Relaxed structures: Pnma Ni2Ge(001) on Immm LiC(101)

4 cells of Ni2Ge(001) on 5 of LiC(101), with [1-10] along [10-1]; the film is strained by +2.5% and −1.6% in the plane and −0.4% along its normal. The learned potential PET-MAD placed the film on the substrate, for up to three pairs of terminations. DFT then relaxed up to 6 Å on each side of the interface, with the rest of the substrate held and the rest of the film rigid, and the same atoms of each slab alone.

The interface (70 C, 32 Ge, 70 Li and 64 Ni atoms), relaxed in r2SCAN+rVV10:
236
Lattice="-5.1382 3.8507 0 -9.7836 -7.7014 0 0 0 48" pbc="T T F"
Li -13.32 -5.049 7.219
Li -9.308 -5.049 7.219
Li -10.434 -1.198 7.219
Li -6.422 -1.198 7.219
Li -2.41 -1.198 7.219
C -11.271 -5.802 7.74
C -13.149 -2.948 7.742
C -9.137 -2.948 7.742
C -5.125 -2.948 7.742
C -12.398 -1.951 7.74
C -8.386 -1.951 7.74
C -4.374 -1.951 7.74
C -6.251 0.903 7.742
C -2.239 0.903 7.742
C -5.5 1.899 7.74
Li -9.948 -7.573 8.454
Li -11.074 -3.722 8.454
Li -7.062 -3.722 8.454
Li -8.188 0.128 8.454
Li -4.176 0.128 8.454
Li -12.918 -2.347 10.003
Li -8.906 -2.347 10.003
Li -4.894 -2.347 10.003
Li -6.02 1.503 10.003
Li -2.008 1.503 10.003
C -9.697 -6.984 10.728
C -11.573 -4.129 10.728
C -7.561 -4.129 10.728
C -10.823 -3.133 10.728
C -6.811 -3.133 10.728
C -8.688 -0.279 10.728
C -4.676 -0.279 10.728
C -0.664 -0.279 10.728
C -7.937 0.717 10.728
C -3.925 0.717 10.728
Li -13.485 -4.925 11.437
Li -9.473 -4.925 11.437
Li -10.599 -1.074 11.437
Li -6.587 -1.074 11.437
Li -2.575 -1.074 11.437
Li -11.321 -3.543 12.979
Li -7.309 -3.543 12.979
Li -8.435 0.308 12.979
Li -4.423 0.308 12.979
Li -0.411 0.308 12.979
C -9.973 -5.335 13.689
C -13.235 -4.333 13.689
C -9.223 -4.333 13.689
C -11.1 -1.484 13.689
C -7.087 -1.484 13.689
C -3.075 -1.484 13.689
C -10.349 -0.482 13.689
C -6.337 -0.482 13.689
C -2.325 -0.482 13.689
C -4.202 2.367 13.689
Li -7.875 -6.125 14.4
Li -9.002 -2.274 14.4
Li -4.989 -2.274 14.4
Li -6.116 1.577 14.4
Li -2.104 1.577 14.4
Li -9.722 -4.741 15.951
Li -10.848 -0.89 15.951
Li -6.836 -0.89 15.951
Li -2.824 -0.89 15.951
Li -3.95 2.96 15.951
C -8.374 -6.533 16.662
C -11.636 -5.531 16.662
C -7.624 -5.531 16.662
C -9.501 -2.682 16.662
C -5.489 -2.682 16.662
C -8.75 -1.68 16.662
C -4.738 -1.68 16.662
C -6.615 1.168 16.662
C -2.603 1.168 16.662
C -5.864 2.17 16.662
Li -11.415 -3.472 17.373
Li -7.403 -3.472 17.373
Li -8.529 0.378 17.373
Li -4.517 0.378 17.373
Li -0.505 0.378 17.373
Li -8.123 -5.939 18.924
Li -9.249 -2.089 18.924
Li -5.237 -2.089 18.924
Li -6.363 1.762 18.924
Li -2.351 1.762 18.924
C -10.037 -6.729 19.635
C -11.914 -3.88 19.635
C -7.902 -3.88 19.635
C -11.163 -2.879 19.635
C -7.151 -2.879 19.635
C -9.028 -0.03 19.635
C -5.016 -0.03 19.635
C -1.004 -0.03 19.635
C -8.277 0.972 19.635
C -4.265 0.972 19.635
Li -9.816 -4.671 20.346
Li -10.942 -0.82 20.346
Li -6.93 -0.82 20.346
Li -2.918 -0.82 20.346
Li -4.044 3.031 20.346
Li -11.694 -3.278 21.895
Li -7.642 -3.305 21.855
Li -8.755 0.557 21.891
Li -4.739 0.574 21.897
Li -0.771 0.565 21.909
C -9.583 -4.094 22.535
C -7.379 -1.244 22.515
C -10.349 -5.079 22.616
C -5.551 -4.082 22.584
C -3.39 -1.255 22.644
C -11.467 -1.209 22.609
C -6.624 -0.249 22.581
C -4.54 2.634 22.64
C -13.596 -4.05 22.654
C -2.663 -0.238 22.655
Li -9.335 -2.018 23.124
Li -8.245 -5.813 23.321
Li -5.299 -2.048 23.289
Li -6.434 1.801 23.356
Li -2.476 1.823 23.37
Li -7.011 -0.713 24.722
Li -10.132 -4.453 24.791
Li -14.112 -4.402 24.9
Li -5.923 -4.415 24.868
Li -3.224 -0.832 24.924
C -8.869 -1.608 25.232
C -9.849 -2.389 25.327
C -5.378 -2.146 25.501
C -8.768 -6.064 25.636
C -12.105 -5.223 25.642
C -6.883 1.334 25.619
C -8.088 -4.995 25.739
C -3.015 1.407 25.655
C -6.207 2.414 25.676
Li -11.803 -3.096 26.015
Li -10.675 -6.985 26.248
Li -7.586 -3.018 26.332
Li -8.516 0.173 26.405
Li -4.853 0.687 26.404
C -5.367 -2.921 26.505
Ni -12.689 -5.436 27.676
Ni -6.778 1.805 27.67
Ni -8.993 -4.774 27.803
Ge -9.876 -2.46 27.759
Ge -13.519 -3.224 27.998
Ge -6.396 -0.8 28.038
Ni -5.292 -3.949 28.078
Ge -2.67 -0.076 28.158
Ni -10.453 -7.004 28.938
Ni -11.782 -2.13 29.002
Ni -8.299 -1.372 29.011
Ni -4.659 0.084 29.088
Ge -10.982 -4.806 29.234
Ge -7.351 -3.76 29.23
Ge -8.692 0.989 29.201
Ge -4.988 2.279 29.167
Ni -5.761 -2.142 29.963
Ni -13.055 -4.143 30.104
Ni -9.55 -3.216 30.128
Ni -2.032 -1.28 30.093
Ni -8.821 -5.606 30.487
Ni -2.757 1.161 30.487
Ni -10.238 -0.735 30.563
Ni -6.658 0.18 30.573
Ge -11.755 -2.468 31.32
Ge -8.037 -1.544 31.331
Ge -4.329 -0.524 31.293
Ge -0.578 0.417 31.302
Ni -11.034 -4.76 31.644
Ni -7.331 -3.793 31.617
Ni -3.637 -2.759 31.627
Ni -4.987 1.949 31.566
Ni -13.498 -3.537 32.514
Ni -9.758 -2.553 32.538
Ni -6.008 -1.623 32.516
Ni -2.303 -0.638 32.508
Ge -9.045 -4.803 32.862
Ge -5.323 -3.835 32.874
Ge -6.734 0.997 32.871
Ge -3 1.937 32.857
Ni -10.592 -6.489 33.576
Ni -12 -1.676 33.576
Ni -8.269 -0.713 33.576
Ni -4.539 0.25 33.576
Ni -11.296 -4.083 34.156
Ni -7.565 -3.12 34.156
Ni -3.835 -2.157 34.156
Ni -5.243 2.656 34.156
Ge -13.493 -3.349 34.852
Ge -9.762 -2.387 34.852
Ge -6.032 -1.424 34.852
Ge -2.301 -0.461 34.852
Ni -9.045 -4.965 35.227
Ni -5.315 -4.003 35.227
Ni -6.722 0.811 35.227
Ni -2.992 1.774 35.227
Ni -10.367 -7.127 36.073
Ni -11.775 -2.314 36.073
Ni -8.044 -1.351 36.073
Ni -4.314 -0.389 36.073
Ge -11.059 -4.887 36.432
Ge -7.329 -3.924 36.432
Ge -8.737 0.89 36.432
Ge -5.006 1.852 36.432
Ni -13.262 -4.127 37.177
Ni -9.532 -3.164 37.177
Ni -5.801 -2.202 37.177
Ni -2.071 -1.239 37.177
Ni -8.838 -5.566 37.716
Ni -10.245 -0.752 37.716
Ni -6.515 0.211 37.716
Ni -2.784 1.173 37.716
Ge -11.77 -2.472 38.415
Ge -8.04 -1.51 38.415
Ge -4.31 -0.547 38.415
Ge -0.579 0.416 38.415
Ni -11.075 -4.697 38.72
Ni -7.345 -3.734 38.72
Ni -3.614 -2.772 38.72
Ni -5.022 2.042 38.72
Ni -13.502 -3.467 39.7
Ni -9.772 -2.504 39.7
Ni -6.041 -1.542 39.7
Ni -2.311 -0.579 39.7
Ge -9.109 -4.722 40.342
Ge -5.378 -3.759 40.342
Ge -6.786 1.054 40.342
Ge -3.055 2.017 40.342
Ni -10.635 -6.438 40.538
Ni -12.043 -1.625 40.538
Ni -8.312 -0.662 40.538
Ni -4.582 0.3 40.538
Ni -11.358 -3.927 40.92
Ni -7.628 -2.964 40.92
Ni -3.897 -2.001 40.92
Ni -5.305 2.812 40.92

The strained slab of Pnma Ni2Ge(001) alone (32 Ge and 64 Ni atoms), relaxed in r2SCAN+rVV10:
96
Lattice="-5.1382 3.8507 0 -9.7836 -7.7014 0 0 0 26.88" pbc="T T F"
Ge -13.495 -3.452 6.834
Ge -9.763 -2.49 6.834
Ge -6.034 -1.527 6.833
Ge -2.303 -0.565 6.833
Ni -9.015 -5.009 7.311
Ni -5.284 -4.049 7.312
Ni -6.692 0.766 7.311
Ni -2.962 1.727 7.312
Ni -10.422 -7.042 8.038
Ni -11.829 -2.231 8.038
Ni -8.099 -1.267 8.038
Ni -4.369 -0.305 8.038
Ge -11.08 -4.759 8.314
Ge -7.348 -3.798 8.315
Ge -3.619 -2.834 8.314
Ge -5.026 1.978 8.315
Ni -13.243 -4.125 9.146
Ni -9.511 -3.162 9.147
Ni -5.782 -2.199 9.146
Ni -2.051 -1.236 9.147
Ni -8.808 -5.587 9.719
Ni -10.217 -0.773 9.719
Ni -6.486 0.19 9.719
Ni -2.757 1.152 9.719
Ge -11.753 -2.473 10.382
Ge -8.023 -1.51 10.382
Ge -4.293 -0.548 10.382
Ge -0.562 0.416 10.382
Ni -11.043 -4.72 10.712
Ni -7.313 -3.756 10.713
Ni -3.583 -2.794 10.713
Ni -4.991 2.02 10.713
Ni -13.476 -3.505 11.628
Ni -9.745 -2.543 11.628
Ni -6.015 -1.58 11.628
Ni -2.285 -0.618 11.628
Ge -9.043 -4.763 11.977
Ge -5.312 -3.8 11.977
Ge -6.72 1.013 11.977
Ge -2.99 1.976 11.977
Ni -10.579 -6.473 12.678
Ni -11.987 -1.66 12.678
Ni -8.257 -0.697 12.678
Ni -4.526 0.266 12.678
Ni -11.283 -4.067 13.258
Ni -7.553 -3.104 13.258
Ni -3.822 -2.142 13.258
Ni -5.23 2.672 13.258
Ge -13.48 -3.334 13.954
Ge -9.75 -2.371 13.954
Ge -6.019 -1.408 13.954
Ge -2.289 -0.446 13.954
Ni -9.033 -4.949 14.329
Ni -5.302 -3.987 14.329
Ni -6.71 0.827 14.329
Ni -2.979 1.79 14.329
Ni -10.354 -7.111 15.175
Ni -11.762 -2.298 15.175
Ni -8.032 -1.335 15.175
Ni -4.301 -0.373 15.175
Ge -11.047 -4.871 15.534
Ge -7.316 -3.908 15.534
Ge -8.724 0.905 15.534
Ge -4.994 1.868 15.534
Ni -13.249 -4.111 16.279
Ni -9.519 -3.148 16.279
Ni -5.789 -2.186 16.279
Ni -2.058 -1.223 16.279
Ni -8.825 -5.55 16.818
Ni -10.233 -0.736 16.818
Ni -6.502 0.226 16.818
Ni -2.772 1.189 16.818
Ge -10.35 -7.27 17.517
Ge -11.758 -2.456 17.517
Ge -8.027 -1.494 17.517
Ge -4.297 -0.531 17.517
Ni -11.062 -4.681 17.822
Ni -7.332 -3.718 17.822
Ni -3.602 -2.756 17.822
Ni -5.009 2.058 17.822
Ni -13.49 -3.451 18.802
Ni -9.759 -2.488 18.802
Ni -6.029 -1.526 18.802
Ni -2.299 -0.563 18.802
Ge -9.096 -4.706 19.444
Ge -5.366 -3.743 19.444
Ge -6.773 1.07 19.444
Ge -3.043 2.033 19.444
Ni -10.623 -6.423 19.64
Ni -12.03 -1.609 19.64
Ni -8.3 -0.646 19.64
Ni -4.569 0.316 19.64
Ni -11.345 -3.911 20.023
Ni -7.615 -2.948 20.023
Ni -3.885 -1.985 20.023
Ni -5.292 2.828 20.023
